Relaxed structures: Pmmn Ag3Sn(001) on P42/nmc HfO2(001)

3 cells of Ag3Sn(001) on 7 of HfO2(001), with [1-10] along [120]; the film is strained by +4.4% and −1.0% in the plane and −1.8% along its normal. The learned potential PET-MAD placed the film on the substrate, for up to three pairs of terminations. DFT then relaxed up to 6 Å on each side of the interface, with the rest of the substrate held and the rest of the film rigid, and the same atoms of each slab alone.

The interface (54 Ag, 49 Hf, 98 O and 18 Sn atoms), relaxed in r2SCAN+rVV10:
219
Lattice="3.5642 7.1284 0 -10.6927 3.5642 0 0 0 48" pbc="T T F"
O -8.937 3.572 7.408
O -5.373 3.572 7.408
O -1.809 3.572 7.408
O 1.755 3.572 7.408
O -5.373 7.136 7.408
O -1.809 7.136 7.408
O 1.755 7.136 7.408
Hf -5.369 1.789 8.352
Hf -1.805 1.789 8.352
Hf -8.933 5.354 8.352
Hf -5.369 5.354 8.352
Hf -1.805 5.354 8.352
Hf 1.76 5.354 8.352
Hf -5.369 8.918 8.352
O -3.586 1.791 9.286
O -0.021 1.791 9.286
O -7.15 5.355 9.286
O -3.586 5.355 9.286
O -0.021 5.355 9.286
O -7.15 8.92 9.286
O -3.586 8.92 9.286
O -8.932 3.571 10.017
O -5.367 3.571 10.017
O -1.803 3.571 10.017
O 1.761 3.571 10.017
O -5.367 7.135 10.017
O -1.803 7.135 10.017
O 1.761 7.135 10.017
Hf -7.152 3.565 10.991
Hf -3.588 3.565 10.991
Hf -0.024 3.565 10.991
Hf -7.152 7.129 10.991
Hf -3.588 7.129 10.991
Hf -0.024 7.129 10.991
Hf 3.541 7.129 10.991
O -3.569 1.783 11.989
O -0.004 1.783 11.989
O -7.133 5.347 11.989
O -3.569 5.347 11.989
O -0.004 5.347 11.989
O -7.133 8.911 11.989
O -3.569 8.911 11.989
O -8.909 3.564 12.587
O -5.345 3.564 12.587
O -1.78 3.564 12.587
O -8.909 7.129 12.587
O -5.345 7.129 12.587
O -1.78 7.129 12.587
O 1.784 7.129 12.587
Hf -5.346 1.782 13.6
Hf -1.782 1.782 13.6
Hf -8.911 5.346 13.6
Hf -5.346 5.346 13.6
Hf -1.782 5.346 13.6
Hf 1.782 5.346 13.6
Hf -5.346 8.911 13.6
O -3.564 1.782 14.639
O 0 1.782 14.639
O -7.128 5.346 14.639
O -3.564 5.346 14.639
O 0 5.346 14.639
O -7.128 8.911 14.639
O -3.564 8.911 14.639
O -8.911 3.564 15.138
O -5.346 3.564 15.138
O -1.782 3.564 15.138
O 1.782 3.564 15.138
O -5.346 7.128 15.138
O -1.782 7.128 15.138
O 1.782 7.128 15.138
Hf 0 0 16.177
Hf -7.128 3.564 16.177
Hf -3.564 3.564 16.177
Hf 0 3.564 16.177
Hf -7.128 7.128 16.177
Hf -3.564 7.128 16.177
Hf 0 7.128 16.177
O -3.564 1.782 17.215
O 0 1.782 17.215
O -7.128 5.346 17.215
O -3.564 5.346 17.215
O 0 5.346 17.215
O -7.128 8.911 17.215
O -3.564 8.911 17.215
O -8.911 3.564 17.714
O -5.346 3.564 17.714
O -1.782 3.564 17.714
O 1.782 3.564 17.714
O -5.346 7.128 17.714
O -1.782 7.128 17.714
O 1.782 7.128 17.714
Hf -5.346 1.782 18.753
Hf -1.782 1.782 18.753
Hf -8.911 5.346 18.753
Hf -5.346 5.346 18.753
Hf -1.782 5.346 18.753
Hf 1.782 5.346 18.753
Hf -5.346 8.911 18.753
O -3.567 1.787 19.756
O -0.001 1.774 19.766
O -3.56 5.349 19.767
O -7.126 5.361 19.764
O -0.003 5.359 19.773
O -7.13 8.921 19.76
O -3.561 8.9 19.783
O -1.788 3.586 20.35
O 1.764 3.574 20.343
O 1.775 7.139 20.341
O -5.36 3.549 20.36
O -8.912 3.563 20.352
O -5.366 7.139 20.351
O -1.79 7.131 20.37
Hf 0.003 0.038 21.347
Hf -3.56 3.596 21.349
Hf -3.579 7.123 21.345
Hf 0.02 7.155 21.342
Hf -7.125 3.514 21.373
Hf 0 3.62 21.355
Hf -7.141 7.109 21.363
O -3.545 1.81 22.294
O -0.113 1.839 22.321
O -7.272 5.303 22.315
O -3.902 5.357 22.289
O -0.033 5.393 22.347
O -7.268 8.929 22.309
O -3.791 8.865 22.361
O -9.117 3.585 23.029
O 1.685 3.564 23.013
O -5.569 3.456 23.087
O -1.928 3.699 23.06
O -5.606 7.114 23.084
O -1.957 7.122 23.067
O 1.665 7.175 23.058
Hf -2.013 1.869 23.915
Hf -5.445 5.286 23.919
Hf -9.071 5.36 23.939
Hf 1.665 5.368 23.925
Hf -5.545 8.915 23.942
Hf -2.038 8.835 24.148
Hf -1.857 5.428 24.162
O -0.165 1.76 24.901
O -3.725 1.914 24.87
O -3.729 5.231 24.876
O -7.293 5.393 24.905
O -7.29 8.939 24.942
O -0.011 5.195 24.96
O -3.868 9.06 24.977
Sn -1.924 7.145 26.905
Sn -0.668 1.284 27.148
Sn -6.744 5.89 27.149
Ag -6.148 2.969 27.237
Ag -1.258 4.204 27.235
Ag -7.273 8.932 27.308
Ag -3.398 2.112 27.799
Ag -4.008 5.059 27.801
Ag 0.747 6.402 27.905
Ag -4.594 7.903 27.904
Ag 1.384 3.252 27.959
Ag -8.797 3.916 27.957
Ag -1.663 5.744 29.541
Ag -2.181 8.556 29.538
Ag -1.016 2.725 29.665
Ag -6.397 4.449 29.664
Ag 3.127 6.87 29.673
Ag -6.976 7.429 29.673
Sn -3.707 3.584 30.375
Sn 1.022 4.82 30.39
Ag -4.315 6.503 30.442
Ag 0.468 7.798 30.448
Sn -4.869 9.481 30.39
Ag -9.053 5.367 30.508
Sn -0.736 1.21 32.179
Ag -6.081 2.993 32.187
Ag -1.329 4.181 32.187
Sn -6.676 5.962 32.179
Sn -1.924 7.15 32.179
Ag -7.269 8.933 32.187
Ag -3.41 2.098 33.027
Ag 1.342 3.286 33.027
Ag -8.755 3.887 33.028
Ag -4.002 5.075 33.028
Ag 0.75 6.263 33.028
Ag -4.598 8.038 33.027
Ag -1.032 2.698 34.685
Ag -6.38 4.474 34.685
Ag -1.628 5.662 34.685
Ag 3.125 6.85 34.685
Ag -6.972 7.45 34.685
Ag -2.22 8.638 34.685
Sn -3.706 3.586 35.533
Sn 1.047 4.774 35.533
Ag -9.053 5.368 35.525
Ag -4.301 6.556 35.525
Ag 0.451 7.744 35.525
Sn -4.894 9.527 35.533
Sn -0.738 1.209 37.253
Ag -6.083 2.992 37.281
Ag -1.331 4.18 37.281
Sn -6.678 5.962 37.253
Sn -1.926 7.15 37.253
Ag -7.271 8.933 37.281
Ag -3.423 2.131 38.07
Ag 1.329 3.319 38.07
Ag -8.741 3.849 38.07
Ag -3.988 5.037 38.07
Ag 0.764 6.225 38.07
Ag -4.611 8.071 38.07
Ag -1.051 2.723 39.801
Ag -6.351 4.444 39.805
Ag -1.598 5.633 39.805
Ag 3.154 6.821 39.805
Ag -6.991 7.475 39.801
Ag -2.239 8.663 39.801
Ag -9.048 5.368 40.429
Ag -4.296 6.556 40.429
Ag 0.457 7.744 40.429
Sn -3.701 3.589 40.663
Sn 1.052 4.777 40.663
Sn -4.889 9.529 40.663

The strained slab of Pmmn Ag3Sn(001) alone (54 Ag and 18 Sn atoms), relaxed in r2SCAN+rVV10:
72
Lattice="3.5642 7.1284 0 -10.6927 3.5642 0 0 0 26.88" pbc="T T F"
Sn -0.728 1.214 6.672
Sn -6.668 5.966 6.671
Sn -1.916 7.155 6.671
Ag -6.075 2.996 6.874
Ag -1.322 4.184 6.874
Ag -7.263 8.936 6.874
Ag -3.391 2.056 7.479
Ag 1.362 3.244 7.48
Ag -8.759 3.936 7.48
Ag -4.007 5.123 7.479
Ag 0.745 6.312 7.479
Ag -4.579 7.995 7.48
Ag -1.018 2.657 9.222
Ag -6.386 4.524 9.222
Ag -1.633 5.713 9.222
Ag 3.119 6.9 9.222
Ag -6.958 7.41 9.223
Ag -2.205 8.598 9.222
Sn -3.702 3.59 9.964
Sn 1.05 4.778 9.964
Ag -9.049 5.371 10.028
Ag -4.297 6.559 10.027
Ag 0.456 7.748 10.027
Sn -4.891 9.53 9.964
Sn -0.736 1.214 11.761
Ag -6.08 2.997 11.77
Ag -1.328 4.185 11.77
Sn -6.676 5.966 11.761
Sn -1.924 7.154 11.761
Ag -7.268 8.937 11.77
Ag -3.409 2.102 12.61
Ag 1.343 3.29 12.61
Ag -8.754 3.891 12.61
Ag -4.002 5.079 12.61
Ag 0.751 6.267 12.61
Ag -4.597 8.042 12.61
Ag -1.032 2.703 14.267
Ag -6.379 4.478 14.268
Ag -1.627 5.666 14.268
Ag 3.125 6.854 14.268
Ag -6.972 7.455 14.267
Ag -2.22 8.643 14.267
Sn -3.705 3.591 15.116
Sn 1.047 4.779 15.116
Ag -9.053 5.373 15.107
Ag -4.3 6.561 15.107
Ag 0.452 7.749 15.107
Sn -4.893 9.531 15.116
Sn -0.737 1.214 16.836
Sn -6.677 5.966 16.836
Sn -1.925 7.154 16.836
Ag -6.083 2.997 16.863
Ag -1.33 4.185 16.863
Ag -7.271 8.937 16.863
Ag -3.423 2.135 17.652
Ag 1.33 3.323 17.652
Ag -8.74 3.853 17.653
Ag -3.988 5.041 17.653
Ag 0.764 6.229 17.653
Ag -4.611 8.076 17.652
Ag -1.05 2.727 19.384
Ag -6.35 4.449 19.387
Ag -1.598 5.637 19.387
Ag 3.155 6.825 19.387
Ag -6.991 7.479 19.384
Ag -2.238 8.667 19.384
Ag -9.047 5.372 20.011
Ag -4.295 6.56 20.011
Ag 0.457 7.748 20.011
Sn -3.7 3.593 20.245
Sn 1.052 4.781 20.245
Sn -4.888 9.534 20.245
